Relaxed structures from a DFT study of an O vacancy near the interface of SiO2 on the polar faces of 4H-SiC

They can include metastable forms and reference structures, such as a clean host or a free molecule. Learned potentials proposed many of the starting structures, and made any amorphous part.

A periodic cell (C91H8O62Si120, charge +2), relaxed in r2SCAN:
281
Lattice="11.0972 0 0 -0.4268 11.089 0 -0.8096 0.6209 25.9901" pbc="T T T"
C 4.081 4.612 0.494
C 4.954 1.615 0.641
C 3.188 7.616 0.597
C 7.976 1.038 0.723
C 0.997 5.295 0.728
C 6.173 6.85 0.691
C 8.285 9.027 0.679
C 2.335 10.556 0.742
C 10.866 0.107 0.757
C 1.899 2.374 0.752
C 10.027 3.053 0.776
C 7.049 3.885 0.771
C 9.204 6.064 0.803
C 0.197 8.284 0.786
C 5.321 9.81 0.763
Si 3.64 2.879 1.229
Si 2.773 5.846 1.161
Si 6.613 2.17 1.344
Si 5.756 5.122 1.294
Si 7.868 7.318 1.339
Si 4.893 8.079 1.318
Si 1.911 8.812 1.323
Si 7.047 10.318 1.26
Si 1.473 0.655 1.373
Si 0.621 3.574 1.38
Si 8.751 4.317 1.386
Si -0.208 6.582 1.429
Si 9.994 9.495 1.366
Si 4.049 11.031 1.357
Si 9.646 1.362 1.487
C 2.762 5.844 3.116
C 6.602 2.152 3.23
C 3.628 2.895 3.155
C 5.735 5.111 3.19
C 7.883 7.321 3.223
C 4.884 8.073 3.204
C 1.913 8.805 3.216
C 10.005 9.521 3.249
C 7.041 10.313 3.181
C 4.042 11.034 3.235
C 1.476 0.668 3.253
C 9.608 1.39 3.322
C 0.626 3.61 3.257
C 8.743 4.359 3.258
C -0.214 6.574 3.282
Si 5.316 3.387 3.837
Si 2.347 4.127 3.813
Si 7.444 5.597 3.848
Si 4.455 6.343 3.816
Si 1.504 7.074 3.842
Si 6.597 8.573 3.825
Si 6.177 0.43 3.853
Si 3.19 1.178 3.85
Si 0.216 1.897 3.914
Si 8.305 2.635 3.885
Si 10.451 4.847 3.887
Si 9.587 7.806 3.881
Si 3.611 9.306 3.856
Si 0.624 10.026 3.87
Si 8.732 10.753 3.889
C 5.31 3.389 5.74
C 2.341 4.134 5.73
C 7.439 5.604 5.742
C 4.451 6.352 5.724
C 1.491 7.082 5.744
C 6.587 8.573 5.73
C 6.168 0.425 5.75
C 3.182 1.181 5.757
C 0.199 1.905 5.792
C 8.295 2.64 5.768
C 10.441 4.859 5.769
C 9.582 7.816 5.768
C 3.604 9.311 5.756
C 0.619 10.037 5.77
C 8.722 10.763 5.775
Si 1.478 0.677 6.399
Si 9.576 1.404 6.381
Si 6.582 2.148 6.372
Si 3.609 2.903 6.38
Si 0.636 3.639 6.377
Si 8.725 4.372 6.368
Si 5.725 5.121 6.354
Si 2.759 5.854 6.377
Si -0.219 6.59 6.369
Si 7.86 7.336 6.357
Si 4.88 8.076 6.365
Si 1.903 8.808 6.386
Si 10.008 9.541 6.393
Si 7.011 10.286 6.388
Si 4.033 11.035 6.384
C 5.714 5.129 8.245
C 7.851 7.348 8.241
C 1.468 0.687 8.298
C 9.566 1.408 8.262
C 6.57 2.146 8.262
C 3.601 2.904 8.287
C 0.632 3.646 8.264
C 8.72 4.376 8.253
C 2.747 5.859 8.283
C -0.223 6.603 8.254
C 4.874 8.08 8.269
C 1.894 8.816 8.287
C 10.001 9.553 8.287
C 7.003 10.295 8.289
C 4.023 11.038 8.289
Si 10.024 3.125 8.849
Si 6.98 3.88 8.834
Si 9.152 6.133 8.828
Si 7.86 0.935 8.907
Si 4.868 1.672 8.934
Si 1.897 2.42 8.923
Si 4.021 4.628 8.917
Si 1.039 5.367 8.911
Si 6.151 6.848 8.887
Si 3.174 7.584 8.915
Si 0.183 8.323 8.909
Si 8.286 9.062 8.897
Si 5.294 9.8 8.917
Si 2.32 10.542 8.917
Si -0.676 11.284 8.908
C 10.025 3.119 10.722
C 6.965 3.881 10.691
C 9.146 6.144 10.685
C 7.852 0.944 10.831
C 1.886 2.435 10.84
C 4.016 4.636 10.837
C 1.028 5.371 10.832
C 6.145 6.851 10.797
C 3.167 7.593 10.829
C 0.169 8.329 10.821
C 8.278 9.065 10.803
C 5.285 9.804 10.836
C 2.31 10.552 10.819
C -0.688 11.3 10.817
C 4.857 1.679 10.874
Si 8.71 4.383 11.11
Si 1.456 0.704 11.418
Si 9.557 1.449 11.441
Si 6.58 2.202 11.436
Si 5.747 5.116 11.403
Si -0.278 6.59 11.412
Si 7.863 7.318 11.386
Si 1.878 8.829 11.431
Si 9.982 9.576 11.41
Si 6.999 10.293 11.419
Si 3.575 2.931 11.507
Si 0.579 3.648 11.453
Si 2.741 5.871 11.46
Si 4.872 8.076 11.463
Si 4.004 11.03 11.482
C 8.712 4.376 12.84
C 1.452 0.709 13.287
C 5.784 5.106 13.302
C -0.311 6.574 13.336
C 7.876 7.295 13.296
C 1.854 8.837 13.317
C 9.969 9.604 13.33
C 6.99 10.283 13.326
C 6.589 2.223 13.366
C 0.523 3.655 13.411
C 2.75 5.895 13.375
C 4.877 8.07 13.421
C 4.006 11.024 13.435
C 9.539 1.48 13.473
C 3.544 2.96 13.496
Si 7.601 5.464 13.816
Si 6.164 0.477 13.908
Si 8.316 2.925 13.889
Si 10.164 4.827 13.871
Si 1.4 7.114 13.923
Si 9.559 7.847 13.865
Si 6.611 8.518 13.942
Si 0.595 10.082 13.904
Si 8.663 10.814 13.899
Si 3.138 1.188 13.99
Si 0.196 1.909 13.989
Si 5.312 3.438 13.991
Si 2.19 4.243 14.046
Si 4.515 6.311 13.958
Si 3.538 9.259 14.044
C 8.682 4.44 15.169
H 1.256 7.216 15.375
O 6.314 0.542 15.543
O 9.496 8.038 15.509
O 2.933 1.055 15.634
O 5.46 3.608 15.645
O 1.834 4.62 15.646
O 4.731 6.138 15.602
O 6.889 8.486 15.604
O 0.609 10.248 15.555
O 0.387 1.692 15.657
O 3.341 9.031 15.675
O 8.373 10.578 15.779
Si 1.491 0.58 16.223
Si 8.339 8.871 16.233
H 8.657 4.477 16.258
Si 5.038 4.861 16.574
Si 7.048 11.426 16.603
H -0.494 2.182 17.017
Si 2.293 5.276 17.055
O 2.566 6.86 17.145
O 8.016 1.724 17.175
Si 3.079 8.404 17.151
O 3.673 4.513 17.387
O 6.544 10.388 17.685
O 1.532 0.458 17.824
O 6.018 5.222 17.818
O 8.627 8.798 17.786
O 10.396 2.412 17.943
O 4.49 8.587 17.93
O 1.948 9.147 18.037
O 1.246 4.889 18.274
Si 8.86 2.343 18.443
Si 5.586 9.51 18.657
O 8.396 3.84 18.855
Si 1.356 10.36 18.917
O 8.545 6.528 18.995
O 2.4 2.643 19.124
Si 8.164 8.089 19.17
Si 1.278 3.766 19.403
Si 5.477 5.277 19.375
O 6.589 8.454 19.387
O 4.886 10.662 19.546
H 4.551 6.382 19.614
O -0.065 10.071 19.613
O 8.544 1.324 19.668
O 4.769 3.875 19.798
Si 8.275 5.153 19.806
Si 3.531 3.018 20.235
O -0.046 3.409 20.163
O 2.374 10.684 20.152
O 6.763 5.316 20.348
O 8.966 8.683 20.412
Si 3.832 11.155 20.674
O 4.077 1.691 20.912
O 2.347 4.198 20.912
Si -0.983 9.703 20.893
O 9.28 5.019 21.068
Si 8.701 1.108 21.276
Si 10.201 3.773 21.517
O 9.368 11.014 21.495
O 1.103 6.479 21.687
O 9.302 2.502 21.843
O 7.269 0.84 22.002
O -0.069 8.919 21.973
O 4.498 10.666 22.06
Si 1.611 5.047 22.248
O 0.287 4.153 22.575
Si 0.311 7.534 22.696
Si 5.61 11.45 22.981
O 10.058 6.776 23.194
O 2.562 5.284 23.493
O 5.225 1.473 23.795
O 1.318 7.8 23.926
O 8.894 4.455 24.073
O 4.269 3.661 24.238
O 6.192 10.569 24.173
O 2.656 1.586 24.348
O 9.791 2.034 24.326
O 5.063 6.001 24.275
O 4.014 8.246 24.254
O 6.736 8.196 24.284
O 2.366 10.103 24.296
O 8.732 10.375 24.325
O 0.018 11.251 24.312
Si 9.64 5.877 24.476
Si 3.738 5.108 24.632
Si 2.501 8.557 24.739
Si 4.13 2.159 24.751
Si 5.354 7.507 24.818
Si 7.347 9.644 24.813
Si 1.515 11.323 24.893
Si 9.654 11.625 24.889
Si 8.816 3.122 25.047
O 7.455 2.143 25.306
O -0.043 5.667 25.281
O 8.591 6.753 25.342
H 1.004 3.005 25.647
H 6.275 4.492 25.667
H -0.64 8.856 25.68
H 4.48 10.445 25.66

A periodic cell (C91H8O62Si120, charge +2), relaxed in r2SCAN:
281
Lattice="11.0972 0 0 -0.4268 11.089 0 -0.8096 0.6209 25.9901" pbc="T T T"
C 4.063 4.636 0.509
C 4.927 1.64 0.64
C 3.175 7.627 0.626
C 7.96 1.04 0.724
C 0.972 5.304 0.722
C 6.155 6.863 0.696
C 8.263 9.037 0.668
C 2.317 10.558 0.745
C 10.849 0.113 0.753
C 1.885 2.383 0.752
C 10.011 3.057 0.777
C 7.033 3.891 0.771
C 9.178 6.069 0.814
C 0.179 8.289 0.792
C 5.306 9.819 0.768
Si 3.621 2.9 1.234
Si 2.753 5.855 1.168
Si 6.596 2.176 1.337
Si 5.74 5.13 1.296
Si 7.851 7.327 1.339
Si 4.879 8.088 1.329
Si 1.892 8.818 1.335
Si 7.031 10.324 1.266
Si 1.458 0.661 1.369
Si 0.605 3.581 1.377
Si 8.735 4.319 1.389
Si -0.228 6.587 1.429
Si 9.976 9.501 1.36
Si 4.032 11.042 1.35
Si 9.631 1.367 1.486
C 2.749 5.842 3.122
C 6.593 2.148 3.226
C 3.617 2.897 3.16
C 5.728 5.11 3.193
C 7.873 7.321 3.225
C 4.877 8.072 3.212
C 1.902 8.804 3.224
C 9.995 9.519 3.246
C 7.032 10.31 3.185
C 4.032 11.034 3.231
C 1.466 0.666 3.251
C 9.6 1.387 3.322
C 0.617 3.608 3.256
C 8.734 4.354 3.261
C -0.224 6.571 3.284
Si 3.182 1.176 3.848
Si 5.308 3.384 3.835
Si 2.338 4.124 3.815
Si 7.437 5.594 3.847
Si 4.446 6.34 3.816
Si 1.494 7.071 3.844
Si 6.59 8.569 3.829
Si 6.168 0.427 3.851
Si 0.209 1.894 3.911
Si 8.296 2.63 3.883
Si 10.443 4.843 3.886
Si 9.579 7.803 3.879
Si 3.603 9.305 3.856
Si 0.615 10.024 3.868
Si 8.724 10.749 3.888
C 6.166 0.413 5.749
C 5.31 3.376 5.74
C 2.34 4.122 5.731
C 7.44 5.593 5.743
C 4.451 6.339 5.725
C 1.49 7.07 5.745
C 6.587 8.561 5.733
C 3.181 1.168 5.755
C 0.198 1.894 5.791
C 8.294 2.627 5.767
C 10.441 4.847 5.769
C 9.582 7.805 5.767
C 3.603 9.3 5.756
C 0.618 10.026 5.769
C 8.721 10.751 5.774
Si 1.478 0.664 6.395
Si 9.577 1.391 6.378
Si 6.583 2.133 6.369
Si 3.609 2.889 6.378
Si 0.637 3.625 6.375
Si 8.725 4.357 6.365
Si 5.727 5.107 6.352
Si 2.76 5.84 6.374
Si -0.219 6.576 6.366
Si 7.862 7.323 6.355
Si 4.88 8.062 6.362
Si 1.903 8.795 6.383
Si 10.008 9.529 6.39
Si 7.012 10.274 6.385
Si 4.033 11.022 6.381
C 5.723 5.106 8.243
C 7.859 7.327 8.238
C 1.475 0.666 8.296
C 9.575 1.387 8.26
C 6.578 2.122 8.26
C 3.61 2.881 8.286
C 0.64 3.623 8.262
C 8.728 4.352 8.251
C 2.755 5.837 8.281
C -0.215 6.581 8.252
C 4.881 8.058 8.266
C 1.901 8.794 8.285
C 10.008 9.533 8.284
C 7.011 10.274 8.287
C 4.03 11.016 8.287
Si 10.036 3.102 8.847
Si 6.989 3.854 8.832
Si 9.16 6.108 8.822
Si 7.871 0.912 8.905
Si 4.878 1.647 8.929
Si 1.906 2.397 8.921
Si 4.03 4.604 8.911
Si 1.049 5.342 8.906
Si 6.159 6.824 8.88
Si 3.182 7.561 8.911
Si 0.191 8.3 8.902
Si 8.295 9.04 8.891
Si 5.303 9.777 8.91
Si 2.327 10.519 8.913
Si -0.666 11.263 8.904
C 10.047 3.088 10.722
C 6.982 3.843 10.691
C 9.161 6.11 10.678
C 7.873 0.912 10.831
C 1.904 2.404 10.84
C 4.034 4.604 10.83
C 1.046 5.337 10.826
C 6.161 6.82 10.788
C 3.182 7.561 10.828
C 0.181 8.298 10.814
C 8.295 9.035 10.797
C 5.301 9.773 10.828
C 2.321 10.52 10.815
C -0.671 11.272 10.815
C 4.876 1.644 10.869
Si 8.727 4.348 11.104
Si 1.472 0.673 11.419
Si 9.58 1.42 11.441
Si 6.6 2.16 11.437
Si 5.765 5.083 11.391
Si -0.261 6.554 11.396
Si 7.879 7.286 11.373
Si 1.89 8.795 11.425
Si 9.999 9.549 11.402
Si 7.016 10.26 11.411
Si 3.599 2.895 11.495
Si 0.601 3.616 11.458
Si 2.758 5.836 11.454
Si 4.892 8.045 11.453
Si 4.018 10.993 11.47
C 8.737 4.331 12.833
C 1.475 0.673 13.292
C 5.811 5.065 13.288
C -0.286 6.53 13.31
C 7.902 7.254 13.281
C 1.867 8.791 13.312
C 9.989 9.575 13.326
C 7.011 10.242 13.318
C 6.616 2.165 13.38
C 0.558 3.62 13.43
C 2.773 5.848 13.371
C 4.907 8.03 13.412
C 4.02 10.972 13.416
C 9.571 1.449 13.483
C 3.582 2.912 13.473
Si 7.629 5.426 13.803
Si 9.592 7.804 13.825
Si 6.171 0.412 13.91
Si 8.343 2.885 13.892
Si 10.19 4.788 13.863
Si 4.539 6.272 13.932
Si 1.418 7.063 13.914
Si 6.647 8.475 13.938
Si 0.619 10.045 13.909
Si 8.678 10.789 13.889
Si 3.17 1.145 13.971
Si 0.23 1.874 14.018
Si 5.346 3.393 13.969
Si 2.247 4.183 14.045
Si 3.554 9.204 14.029
C 8.707 4.408 15.162
H 1.266 7.127 15.368
O 9.571 7.981 15.467
O 2.994 1.019 15.618
O 5.521 3.573 15.621
O 4.759 6.109 15.578
O 6.972 8.436 15.602
O 0.649 10.214 15.564
O 5.823 11.455 15.555
O 0.451 1.663 15.688
O 2.026 4.456 15.68
O 3.34 8.935 15.653
O 8.366 10.552 15.772
Si 1.559 0.541 16.226
H 8.684 4.448 16.249
Si 8.442 8.853 16.177
Si 5.183 4.864 16.527
Si 6.971 11.27 16.634
Si 2.433 5.107 17.103
O 2.542 6.716 17.132
Si 3.131 8.232 17.103
O 7.824 1.609 17.21
H -0.442 1.883 17.242
O 3.897 4.472 17.46
O 6.27 5.267 17.663
O 4.623 8.215 17.739
O 8.845 8.869 17.71
O 6.491 10.22 17.746
O 1.284 11.498 17.827
O 10.278 1.65 18.105
O 2.121 9.063 18.058
O 1.496 4.59 18.326
Si 8.793 2.152 18.422
O 8.714 3.77 18.543
Si 5.759 8.993 18.548
O 9.088 6.439 18.706
Si 1.517 10.297 18.913
O 6.872 7.914 19.006
Si 8.5 7.921 18.974
Si 5.928 5.241 19.268
O 2.917 2.65 19.449
Si 4.464 2.511 19.461
Si 8.753 5.071 19.516
O 5.074 1.08 19.553
O 5.468 3.672 19.601
Si 1.788 3.827 19.719
H 4.864 6.13 19.708
O 0.128 10.017 19.674
O 8.237 1.454 19.763
O 5.085 9.614 19.865
O 7.275 5.33 20.134
O 2.618 10.668 20.068
O 0.488 3.069 20.253
O 9.098 8.595 20.287
Si 4.184 10.809 20.414
O 9.786 4.888 20.724
Si -0.959 9.71 20.842
O 2.417 4.748 20.901
Si 8.718 1.19 21.291
O 9.284 11.003 21.298
Si -0.521 3.648 21.401
O 9.544 2.492 21.77
O 1.027 6.747 21.771
O 4.561 11.045 21.943
O -0.216 9.068 22.114
O 7.381 1.042 22.191
Si 1.649 5.327 22.235
O 0.436 4.263 22.562
Si 0.179 7.672 22.804
Si 5.649 11.626 23.027
O 9.948 6.823 23.212
O 2.554 5.592 23.53
O 5.238 1.609 23.853
O 8.851 4.458 24.076
O 1.134 7.931 24.079
O 6.117 10.591 24.145
O 4.044 3.705 24.189
O 2.625 1.568 24.345
O 9.796 2.048 24.316
O 5.095 5.977 24.316
O 3.942 8.172 24.257
O 6.683 8.232 24.273
O 2.404 10.115 24.316
O 8.674 10.419 24.303
O -0.004 11.22 24.323
Si 9.583 5.883 24.478
Si 3.686 5.187 24.63
Si 4.056 2.219 24.758
Si 5.328 7.505 24.824
Si 2.455 8.564 24.775
Si 7.292 9.682 24.798
Si 1.499 11.308 24.894
Si 9.635 11.634 24.884
Si 8.812 3.126 25.042
O 7.469 2.121 25.309
O -0.094 5.676 25.278
O 8.528 6.748 25.354
H 0.995 3.016 25.646
H 6.262 4.505 25.667
H -0.648 8.86 25.687
H 4.465 10.449 25.664

A periodic cell (C91H8O62Si120, charge +2), relaxed in r2SCAN:
281
Lattice="11.0972 0 0 -0.4268 11.089 0 -0.8096 0.6209 25.9901" pbc="T T T"
C 4.058 4.642 0.491
C 4.93 1.641 0.648
C 3.171 7.632 0.61
C 7.963 1.05 0.722
C 0.967 5.3 0.706
C 6.161 6.869 0.691
C 8.277 9.039 0.688
C 2.319 10.57 0.745
C 10.852 0.12 0.751
C 1.885 2.391 0.751
C 10.011 3.054 0.775
C 7.029 3.894 0.768
C 9.194 6.068 0.779
C 0.187 8.299 0.79
C 5.303 9.825 0.77
Si 3.623 2.91 1.225
Si 2.756 5.868 1.16
Si 6.587 2.184 1.343
Si 5.732 5.14 1.283
Si 7.85 7.341 1.339
Si 4.875 8.096 1.319
Si 1.9 8.832 1.33
Si 7.028 10.332 1.259
Si 1.458 0.67 1.368
Si 0.597 3.582 1.379
Si 8.734 4.322 1.376
Si -0.224 6.607 1.429
Si 9.979 9.514 1.366
Si 4.029 11.053 1.354
Si 9.632 1.372 1.489
C 2.747 5.852 3.119
C 6.594 2.158 3.231
C 3.618 2.907 3.159
C 5.725 5.119 3.188
C 7.878 7.326 3.223
C 4.876 8.081 3.208
C 1.904 8.815 3.224
C 7.034 10.32 3.184
C 4.033 11.044 3.237
C 1.467 0.678 3.254
C 9.601 1.397 3.326
C 0.616 3.618 3.258
C 8.734 4.367 3.252
C -0.222 6.58 3.278
C 10 9.531 3.251
Si 5.304 3.398 3.84
Si 2.337 4.137 3.819
Si 7.433 5.605 3.85
Si 4.445 6.353 3.82
Si 1.497 7.087 3.848
Si 6.586 8.583 3.831
Si 6.166 0.439 3.86
Si 3.181 1.19 3.854
Si 0.207 1.905 3.919
Si 8.295 2.644 3.887
Si 10.44 4.854 3.887
Si 9.578 7.819 3.886
Si 3.603 9.319 3.863
Si 0.617 10.039 3.877
Si 8.722 10.763 3.896
C 5.309 3.391 5.742
C 2.339 4.136 5.734
C 7.438 5.607 5.744
C 4.449 6.354 5.726
C 1.489 7.085 5.746
C 6.587 8.576 5.733
C 6.167 0.427 5.755
C 3.181 1.183 5.759
C 0.197 1.908 5.796
C 8.293 2.643 5.77
C 10.439 4.861 5.768
C 9.581 7.819 5.769
C 3.604 9.314 5.759
C 0.618 10.041 5.774
C 8.72 10.766 5.779
Si 1.479 0.678 6.409
Si 9.576 1.407 6.393
Si 6.583 2.147 6.384
Si 3.61 2.901 6.391
Si 0.636 3.639 6.386
Si 8.724 4.372 6.377
Si 5.727 5.12 6.364
Si 2.759 5.853 6.386
Si -0.219 6.589 6.376
Si 7.862 7.338 6.368
Si 4.882 8.077 6.375
Si 1.905 8.808 6.394
Si 10.009 9.543 6.405
Si 7.013 10.288 6.402
Si 4.034 11.036 6.396
C 5.719 5.128 8.249
C 7.854 7.35 8.245
C 1.472 0.686 8.299
C 9.569 1.407 8.268
C 6.574 2.141 8.268
C 3.607 2.901 8.292
C 0.637 3.644 8.267
C 8.723 4.374 8.256
C 2.752 5.858 8.284
C -0.22 6.598 8.253
C 4.88 8.081 8.272
C 1.9 8.813 8.286
C 10.002 9.552 8.291
C 7.006 10.296 8.295
C 4.028 11.036 8.294
Si 9.157 6.13 8.841
Si 7.868 0.931 8.936
Si 1.905 2.415 8.94
Si 10.033 3.121 8.868
Si 6.986 3.87 8.853
Si 4.028 4.622 8.931
Si 1.048 5.361 8.925
Si 6.159 6.846 8.903
Si 3.184 7.58 8.93
Si 0.193 8.315 8.916
Si 8.289 9.062 8.923
Si 5.304 9.799 8.939
Si 2.327 10.537 8.931
Si -0.668 11.281 8.926
Si 4.878 1.664 8.956
C 10.042 3.112 10.731
C 6.971 3.864 10.703
C 9.149 6.141 10.689
C 7.867 0.942 10.847
C 1.898 2.429 10.844
C 4.027 4.628 10.836
C 1.041 5.363 10.833
C 6.155 6.849 10.797
C 3.182 7.587 10.834
C 0.18 8.315 10.804
C 8.28 9.069 10.82
C 5.298 9.805 10.843
C 2.317 10.543 10.818
C -0.678 11.295 10.816
C 4.87 1.668 10.884
Si 8.712 4.381 11.126
Si 1.46 0.698 11.437
Si 5.756 5.115 11.414
Si -0.273 6.583 11.423
Si 7.864 7.324 11.418
Si 1.881 8.821 11.445
Si 9.997 9.566 11.426
Si 9.572 1.448 11.488
Si 6.591 2.184 11.488
Si 3.589 2.922 11.528
Si 0.591 3.645 11.485
Si 2.751 5.866 11.48
Si 4.887 8.084 11.49
Si 6.998 10.308 11.486
Si 4.007 11.02 11.512
C 8.733 4.349 12.849
C 1.467 0.697 13.29
C 5.808 5.098 13.288
C -0.299 6.552 13.319
C 7.889 7.29 13.309
C 1.863 8.813 13.313
C 10.002 9.579 13.29
C 6.606 2.195 13.42
C 0.557 3.646 13.429
C 2.775 5.878 13.38
C 4.908 8.077 13.421
C 6.995 10.31 13.38
C 4.001 10.996 13.428
C 9.573 1.471 13.457
C 3.575 2.938 13.483
Si 7.624 5.46 13.832
Si 8.34 2.901 13.923
Si 10.182 4.815 13.885
Si 4.545 6.325 13.949
Si 1.405 7.092 13.927
Si 9.581 7.837 13.884
Si 0.603 10.067 13.919
Si 3.149 1.168 14.003
Si 0.214 1.896 14.027
Si 5.335 3.439 14.003
Si 6.645 8.551 14.007
Si 8.712 10.8 13.975
Si 6.127 0.463 14.052
Si 2.239 4.215 14.073
Si 3.538 9.232 14.069
C 8.704 4.434 15.177
H 1.236 7.162 15.371
O 9.524 7.967 15.509
O 2.947 1.056 15.636
O 5.496 3.664 15.628
O 4.804 6.209 15.568
O 6.975 8.585 15.632
O 0.661 10.237 15.559
O 8.727 10.537 15.598
O 5.901 0.535 15.659
O 0.424 1.686 15.678
O 1.998 4.482 15.681
O 3.306 8.939 15.673
Si 8.475 9.028 16.177
Si 1.514 0.567 16.262
H 8.682 4.475 16.263
Si 5.2 4.972 16.553
H 10.382 1.765 17.106
Si 2.394 5.136 17.127
O 2.382 6.752 17.105
Si 3.053 8.234 17.139
Si 6.05 0.836 17.261
O 7.386 1.766 17.33
O 3.894 4.629 17.429
O 6.306 5.327 17.664
O 8.741 8.971 17.738
O 4.515 8.119 17.797
O 1.639 0.43 17.855
O 9.964 1.467 17.925
O 5.888 10.429 17.902
O 2.083 9.123 18.078
O 1.524 4.524 18.338
Si 8.573 2.13 18.368
O 8.74 3.754 18.445
O 8.94 6.47 18.688
Si 5.517 9.037 18.665
Si 4.692 2.097 18.91
Si 8.371 7.969 18.955
O 6.76 8.076 19.044
Si 1.453 10.327 18.964
O 3.125 2.552 19.131
O 5.611 3.376 19.259
Si 5.947 4.955 19.252
Si 8.754 5.036 19.442
Si 1.993 3.606 19.613
O 0.029 10.005 19.637
O 8.156 1.452 19.778
H 4.876 5.783 19.795
O 4.772 9.43 20.035
O 5.039 1.038 20.087
O 7.292 5.143 20.139
O 0.653 2.88 20.182
O 2.472 10.675 20.194
O 9.036 8.543 20.298
O 9.91 4.792 20.538
Si 4.045 10.729 20.638
O 2.515 4.575 20.848
Si 10.076 9.663 20.816
Si -0.425 3.531 21.226
Si 8.685 1.158 21.267
O 9.225 10.944 21.321
O 9.593 2.437 21.697
O 1.098 6.662 21.709
Si 1.705 5.205 22.114
O -0.204 8.999 22.054
O 7.368 0.969 22.221
O 4.505 10.748 22.192
O 0.465 4.179 22.442
Si 0.239 7.604 22.707
Si 5.633 11.545 23.047
O 10.005 6.765 23.166
O 2.556 5.491 23.472
O 5.247 1.568 23.867
O 1.174 7.889 24.014
O 8.827 4.469 24.099
O 4.144 3.704 24.237
O 9.763 2.039 24.308
O 5.093 5.995 24.31
O 3.956 8.199 24.262
O 6.708 8.229 24.288
O 2.387 10.118 24.324
O 8.717 10.378 24.329
O 6.156 10.63 24.268
O 0.004 11.247 24.323
O 2.629 1.595 24.364
Si 9.606 5.876 24.437
Si 3.689 5.18 24.579
Si 4.085 2.207 24.747
Si 2.45 8.56 24.736
Si 5.333 7.518 24.805
Si 7.321 9.675 24.812
Si 1.505 11.327 24.884
Si 9.636 11.633 24.867
Si 8.798 3.126 25.031
O 7.448 2.138 25.327
O -0.089 5.683 25.287
O 8.59 6.783 25.346
H 0.992 3.026 25.645
H 6.248 4.498 25.663
H -0.643 8.87 25.684
H 4.465 10.458 25.667
